Relaxed structures from a DFT study of Os on Cu's site at the extrinsic stacking fault on (111) in Cu (Fm-3m)

They can include metastable forms and reference structures, such as a clean host or a free molecule. Learned potentials proposed many of the starting structures, and made any amorphous part.

A guest at one site (Cu155Os), relaxed in r2SCAN:
156
Lattice="7.5852 -4.3793 0 0 8.7586 0 0 0 26.8477" pbc="T T T"
Cu 5.057 -2.92 2.056
Cu 1.264 -0.73 2.055
Cu 3.792 -0.73 2.055
Cu 6.321 -0.73 2.056
Cu 0 1.46 2.055
Cu 2.528 1.46 2.059
Cu 5.057 1.46 2.055
Cu 1.264 3.649 2.055
Cu 3.793 3.649 2.055
Cu 6.321 3.65 2.056
Cu 0 5.839 2.056
Cu 2.528 5.839 2.056
Cu 6.322 -3.647 4.117
Cu 2.528 -1.46 4.119
Cu 5.054 -1.46 4.117
Cu 1.264 0.73 4.117
Cu 3.793 0.73 4.117
Cu 6.32 0.732 4.117
Cu 0 2.92 4.119
Cu 2.528 2.92 4.117
Cu 5.057 2.92 4.119
Cu 1.263 5.107 4.117
Cu 3.794 5.107 4.117
Cu 0.003 7.298 4.117
Cu 6.317 -2.187 6.181
Cu 0.001 0 6.177
Cu 2.528 -0.001 6.178
Cu 5.056 0 6.177
Cu 7.581 0.002 6.181
Cu 1.263 2.19 6.178
Cu 3.793 2.19 6.178
Cu 6.325 2.192 6.181
Cu 2.528 4.379 6.177
Cu 5.061 4.381 6.181
Cu 1.264 6.565 6.181
Cu 3.793 6.565 6.181
Cu 5.057 -2.92 8.248
Cu 7.581 -2.92 8.236
Cu 3.795 -0.734 8.236
Cu 6.319 -0.729 8.248
Cu 2.528 1.46 8.235
Cu 5.061 1.46 8.236
Cu 1.262 3.653 8.236
Cu 3.795 3.653 8.236
Cu 6.323 3.65 8.248
Cu 0 5.839 8.248
Cu 2.528 5.837 8.248
Cu 1.262 8.025 8.236
Cu 5.06 -1.463 10.315
Cu 7.581 -1.457 10.311
Cu 1.254 0.724 10.292
Cu 3.803 0.724 10.292
Cu 6.325 0.728 10.315
Cu 2.528 2.931 10.292
Cu 5.061 2.922 10.311
Cu 7.582 2.917 10.315
Cu 1.263 5.114 10.315
Cu 3.793 5.114 10.315
Cu 6.317 5.108 10.315
Cu 2.528 7.294 10.311
Cu 5.057 -2.92 12.387
Cu 7.562 -2.92 12.387
Cu 3.804 -0.75 12.387
Cu 6.321 -0.73 12.387
Os 2.528 1.46 12.387
Cu 5.08 1.46 12.387
Cu 6.321 3.649 12.387
Cu 1.253 3.669 12.387
Cu 3.804 3.669 12.387
Cu 0 5.839 12.387
Cu 2.528 5.839 12.387
Cu 1.253 8.009 12.387
Cu 6.317 -2.188 14.458
Cu 2.528 -0.011 14.481
Cu 5.061 -0.002 14.462
Cu 7.582 0.003 14.458
Cu 1.254 2.195 14.481
Cu 3.803 2.195 14.481
Cu 6.325 2.191 14.458
Cu 2.528 4.384 14.462
Cu 5.06 4.382 14.458
Cu 7.581 4.377 14.462
Cu 1.263 6.564 14.458
Cu 3.793 6.564 14.458
Cu 5.057 -2.92 16.525
Cu 7.581 -2.919 16.537
Cu 3.795 -0.734 16.537
Cu 6.323 -0.731 16.525
Cu 2.528 1.46 16.538
Cu 5.061 1.46 16.537
Cu 6.319 3.648 16.525
Cu 1.262 3.653 16.537
Cu 3.795 3.653 16.537
Cu 0 5.839 16.525
Cu 2.528 5.841 16.525
Cu 1.262 8.025 16.537
Cu 2.528 -1.459 18.596
Cu 5.061 -1.462 18.592
Cu 1.263 0.729 18.595
Cu 3.793 0.729 18.595
Cu 6.325 0.728 18.592
Cu 0.001 2.919 18.596
Cu 2.528 2.92 18.595
Cu 5.056 2.919 18.596
Cu 7.581 2.917 18.592
Cu 1.264 5.114 18.592
Cu 3.793 5.114 18.592
Cu 6.317 5.107 18.592
Cu 3.794 -2.188 20.656
Cu 6.322 -2.192 20.656
Cu 0 0 20.654
Cu 2.528 0 20.656
Cu 5.057 0 20.654
Cu 1.264 2.19 20.656
Cu 3.793 2.19 20.656
Cu 6.32 2.187 20.656
Cu 0.003 4.38 20.656
Cu 2.528 4.379 20.654
Cu 5.054 4.38 20.656
Cu 1.263 6.571 20.656
Cu 5.057 -2.92 22.717
Cu 1.264 -0.73 22.718
Cu 3.793 -0.73 22.718
Cu 6.321 -0.73 22.717
Cu 0 1.46 22.718
Cu 2.528 1.46 22.714
Cu 5.057 1.46 22.718
Cu 1.264 3.649 22.718
Cu 3.792 3.649 22.718
Cu 6.321 3.649 22.717
Cu 0 5.839 22.717
Cu 2.528 5.84 22.717
Cu 6.321 -3.649 24.779
Cu 2.528 -1.459 24.781
Cu 5.056 -1.46 24.779
Cu 1.265 0.73 24.779
Cu 3.792 0.73 24.779
Cu 6.321 0.731 24.779
Cu 0.001 2.919 24.781
Cu 2.528 2.918 24.779
Cu 5.056 2.919 24.781
Cu 1.264 5.109 24.779
Cu 3.793 5.109 24.779
Cu 0.001 7.298 24.779
Cu 3.793 -2.189 26.842
Cu 6.321 -2.19 26.842
Cu 0.001 0 26.84
Cu 2.528 0.001 26.842
Cu 5.056 0 26.84
Cu 1.265 2.189 26.842
Cu 3.792 2.189 26.842
Cu 6.321 2.189 26.842
Cu 0.001 4.38 26.842
Cu 2.528 4.378 26.84
Cu 5.056 4.38 26.842
Cu 1.264 6.569 26.842

A guest at one site (Cu155Os), relaxed in r2SCAN:
156
Lattice="7.5852 -4.3793 0 0 8.7586 0 0 0 26.8477" pbc="T T T"
Cu 7.584 -2.919 2.053
Cu 3.792 -0.729 2.053
Cu 6.322 -0.729 2.054
Cu 2.53 1.461 2.053
Cu 5.057 1.459 2.054
Cu 7.584 1.46 2.054
Cu 1.264 3.648 2.053
Cu 6.322 3.65 2.053
Cu 3.792 3.65 2.054
Cu 2.53 5.839 2.054
Cu 5.056 5.838 2.054
Cu 1.264 8.027 2.053
Cu 6.32 -3.649 4.115
Cu 5.054 -1.458 4.114
Cu 7.584 -1.459 4.115
Cu 1.264 0.73 4.107
Cu 3.794 0.73 4.115
Cu 6.321 0.73 4.122
Cu 2.529 2.92 4.115
Cu 5.06 2.921 4.114
Cu 1.264 5.106 4.114
Cu 3.793 5.109 4.122
Cu 0 7.298 4.115
Cu 2.529 7.298 4.115
Cu 3.788 -2.187 6.183
Cu 6.316 -2.187 6.175
Cu 0 0 6.169
Cu 2.529 0 6.169
Cu 5.052 0.002 6.183
Cu 1.264 2.19 6.169
Cu 3.798 2.193 6.175
Cu 6.325 2.192 6.183
Cu 0 4.374 6.183
Cu 2.528 4.374 6.183
Cu 5.061 4.382 6.183
Cu 1.264 6.563 6.175
Cu 5.049 -2.914 8.244
Cu 7.574 -2.913 8.221
Cu 3.789 -0.728 8.248
Cu 6.312 -0.726 8.244
Cu 2.539 1.466 8.221
Cu 5.064 1.465 8.244
Cu 1.264 3.646 8.248
Cu 3.801 3.653 8.244
Cu 6.324 3.651 8.248
Cu 0.001 5.83 8.244
Cu 2.527 5.83 8.244
Cu 1.264 8.016 8.221
Cu 5.041 -1.451 10.319
Cu 7.561 -1.444 10.319
Os 1.264 0.73 10.32
Cu 3.818 0.743 10.319
Cu 6.321 0.73 10.319
Cu 2.553 2.935 10.319
Cu 5.073 2.929 10.319
Cu 7.584 2.891 10.319
Cu 1.264 5.091 10.319
Cu 3.793 5.109 10.319
Cu 6.295 5.123 10.319
Cu 2.529 7.27 10.319
Cu 5.049 -2.914 12.392
Cu 7.574 -2.913 12.416
Cu 3.789 -0.728 12.39
Cu 6.312 -0.726 12.392
Cu 2.539 1.466 12.416
Cu 5.064 1.466 12.392
Cu 1.264 3.646 12.39
Cu 3.801 3.653 12.392
Cu 6.324 3.651 12.39
Cu 0.001 5.83 12.392
Cu 2.527 5.83 12.392
Cu 1.264 8.016 12.416
Cu 3.79 -2.187 14.458
Cu 6.316 -2.187 14.466
Cu 0 0 14.471
Cu 2.529 0 14.471
Cu 5.053 0.001 14.458
Cu 1.264 2.19 14.471
Cu 3.798 2.193 14.466
Cu 6.324 2.192 14.458
Cu 0.001 4.376 14.458
Cu 2.528 4.376 14.458
Cu 5.06 4.381 14.458
Cu 1.264 6.563 14.466
Cu 1.264 -0.73 16.532
Cu 3.795 -0.731 16.532
Cu 6.319 -0.727 16.529
Cu 0 1.46 16.532
Cu 2.528 1.46 16.532
Cu 5.06 1.46 16.529
Cu 7.584 1.457 16.529
Cu 6.319 3.648 16.532
Cu 1.264 3.652 16.532
Cu 3.795 3.652 16.529
Cu 2.53 5.836 16.529
Cu 5.053 5.84 16.529
Cu 6.32 -3.649 18.59
Cu 2.529 -1.461 18.59
Cu 5.058 -1.46 18.591
Cu 1.264 0.73 18.591
Cu 3.794 0.73 18.59
Cu 6.321 0.73 18.596
Cu -0.001 2.921 18.59
Cu 2.529 2.921 18.59
Cu 5.056 2.919 18.591
Cu 1.264 5.11 18.591
Cu 3.793 5.109 18.596
Cu -0.001 7.298 18.59
Cu 3.793 -2.189 20.654
Cu 6.321 -2.19 20.655
Cu 0 0 20.652
Cu 2.528 0 20.652
Cu 5.056 -0.001 20.654
Cu 1.264 2.189 20.652
Cu 3.793 2.19 20.655
Cu 6.321 2.191 20.654
Cu 0.001 4.379 20.654
Cu 2.527 4.379 20.654
Cu 5.057 4.379 20.654
Cu 1.264 6.569 20.655
Cu 1.264 -0.729 22.715
Cu 3.791 -0.729 22.715
Cu 6.322 -0.729 22.715
Cu 0.001 1.459 22.715
Cu 2.527 1.459 22.715
Cu 5.057 1.458 22.715
Cu 7.584 1.46 22.715
Cu 1.264 3.648 22.715
Cu 3.791 3.65 22.715
Cu 6.322 3.65 22.715
Cu 2.53 5.84 22.715
Cu 5.057 5.838 22.715
Cu 6.321 -3.65 24.778
Cu 2.528 -1.46 24.778
Cu 5.056 -1.459 24.774
Cu 1.264 0.73 24.778
Cu 3.792 0.73 24.778
Cu 6.321 0.73 24.779
Cu 0 2.919 24.778
Cu 2.528 2.919 24.778
Cu 5.057 2.92 24.774
Cu 1.264 5.109 24.774
Cu 3.793 5.109 24.779
Cu 0 7.299 24.778
Cu 3.793 -2.189 26.839
Cu 6.32 -2.189 26.838
Cu 0.001 0 26.84
Cu 2.528 0 26.84
Cu 5.057 -0.001 26.839
Cu 1.264 2.189 26.84
Cu 3.793 2.19 26.838
Cu 6.32 2.19 26.839
Cu 0.001 4.38 26.839
Cu 2.528 4.38 26.839
Cu 5.057 4.378 26.839
Cu 1.264 6.568 26.838

A guest at one site (Cu155Os), relaxed in r2SCAN:
156
Lattice="7.5852 -4.3793 0 0 8.7586 0 0 0 26.8477" pbc="T T T"
Cu 6.318 -0.728 2.049
Cu 2.528 1.46 2.046
Cu 6.323 3.651 2.049
Cu 2.528 5.836 2.049
Cu 5.057 -2.92 2.056
Cu 1.265 -0.731 2.052
Cu 3.792 -0.731 2.052
Cu -0.001 1.461 2.052
Cu 5.058 1.461 2.052
Cu 1.263 3.65 2.052
Cu 3.794 3.65 2.052
Cu 0 5.839 2.056
Cu 6.324 -3.647 4.117
Cu 5.054 -1.458 4.117
Cu 7.579 -1.456 4.112
Cu 1.264 0.73 4.108
Cu 3.793 0.73 4.108
Cu 6.318 0.732 4.117
Cu 2.528 2.92 4.108
Cu 5.063 2.923 4.112
Cu 1.264 5.106 4.117
Cu 3.793 5.106 4.117
Cu 0.003 7.3 4.117
Cu 2.528 7.292 4.112
Cu 6.315 -2.187 6.182
Cu 2.528 -0.014 6.16
Cu 5.058 -0.001 6.181
Cu 7.58 0.004 6.182
Cu 1.252 2.197 6.16
Cu 3.805 2.197 6.16
Cu 6.327 2.192 6.182
Cu 2.528 4.381 6.181
Cu 5.062 4.383 6.182
Cu 7.584 4.378 6.181
Cu 1.263 6.562 6.182
Cu 3.793 6.562 6.182
Os 2.528 1.46 8.246
Cu 5.057 -2.92 8.25
Cu 7.561 -2.918 8.251
Cu 3.804 -0.751 8.251
Cu 6.319 -0.729 8.25
Cu 5.081 1.461 8.251
Cu 1.251 3.67 8.251
Cu 3.806 3.67 8.251
Cu 6.322 3.65 8.25
Cu 0 5.839 8.25
Cu 2.528 5.837 8.25
Cu 1.253 8.007 8.251
Cu 5.06 -1.463 10.325
Cu 7.581 -1.457 10.326
Cu 1.255 0.725 10.342
Cu 3.802 0.725 10.342
Cu 6.326 0.728 10.325
Cu 2.528 2.93 10.342
Cu 5.061 2.922 10.326
Cu 7.581 2.916 10.325
Cu 1.263 5.114 10.325
Cu 3.794 5.114 10.325
Cu 6.316 5.108 10.325
Cu 2.528 7.294 10.326
Cu 5.057 -2.92 12.39
Cu 7.581 -2.92 12.4
Cu 3.795 -0.733 12.4
Cu 6.321 -0.73 12.39
Cu 2.528 1.46 12.399
Cu 5.061 1.459 12.4
Cu 6.321 3.65 12.39
Cu 1.263 3.653 12.4
Cu 3.794 3.653 12.4
Cu 0 5.839 12.39
Cu 2.528 5.839 12.39
Cu 1.261 8.026 12.4
Cu 6.318 -2.187 14.46
Cu 0 0 14.464
Cu 2.528 0 14.461
Cu 5.057 0 14.464
Cu 7.582 0.002 14.46
Cu 1.264 2.19 14.461
Cu 3.793 2.19 14.461
Cu 6.324 2.192 14.46
Cu 2.528 4.379 14.464
Cu 5.06 4.381 14.46
Cu 1.264 6.565 14.46
Cu 3.792 6.565 14.46
Cu 5.057 -2.92 16.532
Cu 7.584 -2.919 16.527
Cu 3.792 -0.731 16.527
Cu 6.321 -0.73 16.529
Cu 2.528 1.46 16.528
Cu 5.058 1.46 16.527
Cu 1.263 3.65 16.527
Cu 3.794 3.65 16.527
Cu 6.321 3.649 16.529
Cu 0 5.839 16.532
Cu 2.528 5.84 16.529
Cu 1.264 8.028 16.527
Cu 6.322 -3.65 18.59
Cu 2.528 -1.46 18.591
Cu 5.057 -1.459 18.59
Cu 1.264 0.73 18.587
Cu 3.793 0.73 18.587
Cu 6.32 0.729 18.59
Cu 0 2.92 18.591
Cu 2.528 2.92 18.587
Cu 5.057 2.92 18.591
Cu 1.265 5.109 18.59
Cu 3.792 5.109 18.59
Cu 0 7.3 18.59
Cu 3.794 -2.189 20.651
Cu 6.321 -2.191 20.651
Cu 0.001 0.001 20.652
Cu 2.528 0.001 20.65
Cu 5.055 0.001 20.652
Cu 1.265 2.189 20.65
Cu 3.792 2.189 20.65
Cu 6.321 2.188 20.651
Cu 0.001 4.38 20.651
Cu 2.528 4.378 20.652
Cu 5.056 4.38 20.651
Cu 1.263 6.569 20.651
Cu 5.057 -2.92 22.715
Cu 1.264 -0.73 22.714
Cu 3.792 -0.73 22.714
Cu 6.321 -0.73 22.71
Cu 0 1.46 22.714
Cu 2.528 1.46 22.714
Cu 5.057 1.46 22.714
Cu 1.264 3.649 22.714
Cu 3.793 3.649 22.714
Cu 6.321 3.65 22.71
Cu 0 5.839 22.715
Cu 2.528 5.839 22.71
Cu 6.321 -3.65 24.775
Cu 2.528 -1.46 24.775
Cu 5.057 -1.459 24.775
Cu 1.265 0.73 24.775
Cu 3.792 0.73 24.775
Cu 6.321 0.729 24.775
Cu -0.001 2.92 24.775
Cu 2.528 2.919 24.775
Cu 5.057 2.92 24.775
Cu 1.265 5.109 24.775
Cu 3.792 5.109 24.775
Cu -0.001 7.299 24.775
Cu 3.794 -2.189 26.838
Cu 6.321 -2.191 26.838
Cu 0.001 0.001 26.837
Cu 2.528 -0.001 26.836
Cu 5.056 0.001 26.837
Cu 1.263 2.19 26.836
Cu 3.793 2.19 26.836
Cu 6.321 2.189 26.838
Cu 0.001 4.38 26.838
Cu 2.528 4.378 26.837
Cu 5.056 4.38 26.838
Cu 1.263 6.569 26.838

A guest at one site (Cu155Os), relaxed in r2SCAN:
156
Lattice="7.5852 -4.3793 0 0 8.7586 0 0 0 26.8477" pbc="T T T"
Cu 5.057 -2.92 2.059
Cu 7.56 -2.92 2.059
Cu 3.805 -0.752 2.059
Cu 6.321 -0.73 2.059
Os 2.528 1.46 2.059
Cu 5.082 1.46 2.059
Cu 6.321 3.649 2.059
Cu 1.252 3.671 2.059
Cu 3.805 3.671 2.059
Cu 0 5.839 2.059
Cu 2.528 5.839 2.059
Cu 1.252 8.007 2.059
Cu 5.063 -1.464 4.129
Cu 7.583 -1.459 4.129
Cu 1.252 0.723 4.148
Cu 3.805 0.723 4.148
Cu 6.328 0.727 4.129
Cu 2.528 2.934 4.148
Cu 5.059 2.921 4.129
Cu 7.579 2.915 4.129
Cu 1.263 5.116 4.129
Cu 3.793 5.116 4.129
Cu 6.314 5.106 4.129
Cu 2.528 7.296 4.129
Cu 3.793 -2.186 6.193
Cu 6.324 -2.192 6.193
Cu 2.528 0 6.202
Cu 5.062 -0.003 6.197
Cu 1.264 2.19 6.202
Cu 3.793 2.19 6.202
Cu 6.318 2.187 6.193
Cu 0.003 4.378 6.193
Cu 2.528 4.385 6.197
Cu 5.053 4.378 6.193
Cu 7.58 4.376 6.197
Cu 1.264 6.573 6.193
Cu 5.057 -2.92 8.253
Cu 1.263 -0.73 8.257
Cu 3.794 -0.73 8.257
Cu 6.323 -0.731 8.259
Cu -0.001 1.459 8.257
Cu 2.528 1.46 8.263
Cu 5.057 1.459 8.257
Cu 6.319 3.648 8.259
Cu 1.265 3.65 8.257
Cu 3.792 3.65 8.257
Cu 0 5.839 8.253
Cu 2.528 5.842 8.259
Cu 6.321 -3.648 10.324
Cu 2.528 -1.459 10.325
Cu 5.056 -1.46 10.324
Cu 1.264 0.73 10.325
Cu 3.793 0.73 10.325
Cu 6.321 0.731 10.324
Cu 0.001 2.919 10.325
Cu 2.528 2.92 10.325
Cu 5.056 2.919 10.325
Cu 1.263 5.108 10.324
Cu 3.793 5.108 10.324
Cu 0.001 7.299 10.324
Cu 5.057 -2.92 12.388
Cu 1.264 -0.73 12.391
Cu 3.793 -0.73 12.391
Cu 6.32 -0.73 12.389
Cu 0 1.459 12.391
Cu 2.528 1.46 12.388
Cu 5.057 1.459 12.391
Cu 1.264 3.65 12.391
Cu 3.792 3.65 12.391
Cu 6.321 3.65 12.389
Cu 0 5.839 12.388
Cu 2.528 5.838 12.389
Cu 3.794 -2.189 14.454
Cu 6.321 -2.191 14.454
Cu 0.001 0.001 14.457
Cu 2.528 0.001 14.455
Cu 5.056 0.001 14.457
Cu 1.265 2.189 14.455
Cu 3.791 2.189 14.455
Cu 6.321 2.189 14.454
Cu 0.001 4.38 14.454
Cu 2.528 4.378 14.457
Cu 5.056 4.38 14.454
Cu 1.263 6.569 14.454
Cu 5.057 -2.92 16.523
Cu 1.264 -0.73 16.523
Cu 3.792 -0.73 16.523
Cu 6.321 -0.73 16.519
Cu 0 1.46 16.523
Cu 2.528 1.46 16.524
Cu 5.057 1.46 16.523
Cu 1.264 3.649 16.523
Cu 3.793 3.649 16.523
Cu 6.321 3.649 16.519
Cu 0 5.839 16.523
Cu 2.528 5.839 16.519
Cu 2.528 -1.46 18.583
Cu 5.058 -1.459 18.583
Cu 1.265 0.73 18.583
Cu 3.792 0.73 18.583
Cu 6.321 0.729 18.583
Cu 0 2.92 18.583
Cu 2.528 2.919 18.583
Cu 5.057 2.92 18.583
Cu 7.584 2.92 18.583
Cu 1.265 5.11 18.583
Cu 3.792 5.11 18.583
Cu 6.321 5.108 18.583
Cu 3.794 -2.189 20.646
Cu 6.321 -2.191 20.646
Cu 0.001 0.001 20.645
Cu 2.528 -0.001 20.644
Cu 5.056 0.001 20.645
Cu 1.263 2.19 20.644
Cu 3.793 2.19 20.644
Cu 6.321 2.188 20.646
Cu 0.001 4.38 20.646
Cu 2.528 4.378 20.645
Cu 5.056 4.38 20.646
Cu 1.263 6.57 20.646
Cu 5.057 -2.92 22.711
Cu 1.265 -0.731 22.707
Cu 3.792 -0.731 22.707
Cu 6.319 -0.729 22.704
Cu -0.001 1.461 22.707
Cu 2.528 1.46 22.701
Cu 5.057 1.461 22.707
Cu 1.263 3.649 22.707
Cu 3.794 3.649 22.707
Cu 6.323 3.651 22.704
Cu 0 5.839 22.711
Cu 2.528 5.836 22.704
Cu 6.324 -3.647 24.772
Cu 5.053 -1.458 24.772
Cu 7.58 -1.457 24.768
Cu 1.264 0.73 24.764
Cu 3.793 0.73 24.764
Cu 6.318 0.732 24.772
Cu 2.528 2.92 24.764
Cu 5.062 2.923 24.768
Cu 1.264 5.105 24.772
Cu 3.793 5.105 24.772
Cu 0.003 7.3 24.772
Cu 2.528 7.293 24.768
Cu 6.314 -2.187 26.836
Cu 2.528 -0.014 26.817
Cu 5.059 -0.001 26.836
Cu 7.579 0.004 26.836
Cu 1.252 2.197 26.817
Cu 3.805 2.197 26.817
Cu 6.328 2.193 26.836
Cu 2.528 4.382 26.836
Cu 5.063 4.384 26.836
Cu 7.583 4.378 26.836
Cu 1.263 6.562 26.836
Cu 3.793 6.562 26.836

A guest at one site (Cu155Os), relaxed in r2SCAN:
156
Lattice="7.5852 -4.3793 0 0 8.7586 0 0 0 26.8477" pbc="T T T"
Cu 5.055 -2.918 2.065
Cu 1.276 -0.737 2.084
Cu 3.799 -0.733 2.065
Cu 6.32 -0.723 2.065
Cu 0 1.474 2.084
Cu 2.53 1.461 2.065
Cu 5.051 1.456 2.065
Cu 3.786 3.647 2.065
Cu 6.309 3.642 2.084
Cu 1.265 3.656 2.065
Cu 0 5.837 2.065
Cu 2.534 5.835 2.065
Cu 6.321 -3.649 4.137
Cu 2.534 -1.463 4.133
Cu 5.06 -1.461 4.128
Cu 1.264 0.73 4.137
Cu 3.79 0.728 4.128
Cu 6.321 0.734 4.128
Cu 0 2.926 4.133
Cu 2.525 2.918 4.128
Cu 5.051 2.916 4.133
Cu 1.264 5.113 4.128
Cu 3.796 5.107 4.128
Cu 0 7.299 4.137
Cu 3.795 -2.191 6.196
Cu 6.321 -2.189 6.193
Cu 0 0 6.2
Cu 2.529 -0.001 6.193
Cu 5.057 0 6.19
Cu 1.264 2.19 6.193
Cu 3.79 2.188 6.196
Cu 6.32 2.19 6.193
Cu 0 4.382 6.196
Cu 2.528 4.379 6.19
Cu 5.056 4.378 6.193
Cu 1.265 6.569 6.193
Cu 5.058 -2.92 8.255
Cu 1.265 -0.73 8.256
Cu 3.793 -0.729 8.254
Cu 6.32 -0.73 8.254
Cu 0 1.461 8.256
Cu 2.527 1.459 8.255
Cu 5.058 1.459 8.254
Cu 1.265 3.649 8.254
Cu 6.32 3.649 8.256
Cu 3.792 3.651 8.254
Cu 0 5.84 8.255
Cu 2.527 5.838 8.254
Cu 6.322 -3.65 10.322
Cu 2.529 -1.46 10.322
Cu 5.056 -1.461 10.322
Cu 1.263 0.729 10.322
Cu 3.792 0.731 10.322
Cu 6.322 0.73 10.322
Cu 0 2.92 10.322
Cu 2.529 2.919 10.322
Cu 5.056 2.919 10.322
Cu 1.263 5.109 10.322
Cu 3.793 5.11 10.322
Cu 0 7.3 10.322
Cu 5.057 -2.92 12.388
Cu 1.264 -0.73 12.388
Cu 3.792 -0.728 12.387
Cu 6.32 -0.731 12.387
Cu 0 1.459 12.388
Cu 2.528 1.459 12.388
Cu 5.058 1.459 12.387
Cu 1.266 3.648 12.387
Cu 6.321 3.65 12.388
Cu 3.793 3.651 12.387
Cu 0 5.84 12.388
Cu 2.527 5.838 12.387
Cu 3.792 -2.189 14.45
Cu 3.793 2.19 14.45
Cu 0 4.379 14.45
Cu 6.321 -2.19 14.454
Cu 0 0 14.455
Cu 2.528 0 14.454
Cu 5.057 0 14.455
Cu 1.264 2.189 14.454
Cu 6.321 2.19 14.454
Cu 2.528 4.379 14.455
Cu 5.057 4.38 14.454
Cu 1.264 6.569 14.454
Cu 5.056 -2.919 16.52
Cu 1.264 -0.73 16.521
Cu 3.792 -0.731 16.52
Cu 6.322 -0.729 16.52
Cu 0 1.459 16.521
Cu 2.529 1.46 16.52
Cu 5.056 1.46 16.52
Cu 1.263 3.65 16.52
Cu 3.793 3.648 16.52
Cu 6.321 3.65 16.521
Cu 0 5.838 16.52
Cu 2.529 5.84 16.52
Cu 6.32 -3.649 18.581
Cu 2.528 -1.459 18.581
Cu 5.058 -1.459 18.582
Cu 1.265 0.73 18.581
Cu 3.793 0.729 18.582
Cu 6.32 0.731 18.582
Cu 0 2.919 18.581
Cu 2.527 2.92 18.582
Cu 5.058 2.92 18.581
Cu 1.265 5.11 18.582
Cu 3.793 5.108 18.582
Cu 0 7.298 18.581
Cu 3.79 -2.188 20.641
Cu 6.32 -2.19 20.644
Cu 0 0 20.637
Cu 2.529 0.001 20.644
Cu 5.057 0 20.648
Cu 1.265 2.19 20.644
Cu 3.795 2.191 20.641
Cu 6.321 2.189 20.644
Cu 0 4.377 20.641
Cu 2.528 4.379 20.648
Cu 5.056 4.38 20.644
Cu 1.264 6.568 20.644
Cu 5.051 -2.916 22.704
Cu 1.264 -0.73 22.7
Cu 3.79 -0.728 22.708
Cu 6.321 -0.734 22.708
Cu 0 1.46 22.7
Cu 2.534 1.463 22.704
Cu 5.06 1.461 22.708
Cu 1.264 3.646 22.708
Cu 6.321 3.649 22.7
Cu 3.796 3.651 22.708
Cu 0 5.833 22.704
Cu 2.525 5.841 22.708
Cu 6.309 -3.642 24.753
Cu 2.53 -1.461 24.772
Cu 5.051 -1.456 24.773
Cu 1.276 0.737 24.753
Cu 3.799 0.733 24.773
Cu 6.32 0.723 24.773
Cu 0 2.922 24.772
Cu 2.534 2.924 24.773
Cu 5.055 2.918 24.772
Cu 1.265 5.102 24.773
Cu 3.786 5.112 24.773
Cu 0 7.285 24.753
Cu 3.793 -2.19 26.842
Cu 6.309 -2.168 26.842
Os 0 0 26.842
Cu 2.553 0 26.842
Cu 5.057 0 26.842
Cu 1.277 2.211 26.842
Cu 3.793 2.19 26.842
Cu 6.309 2.168 26.842
Cu 0 4.379 26.842
Cu 2.528 4.379 26.842
Cu 5.032 4.379 26.842
Cu 1.277 6.547 26.842
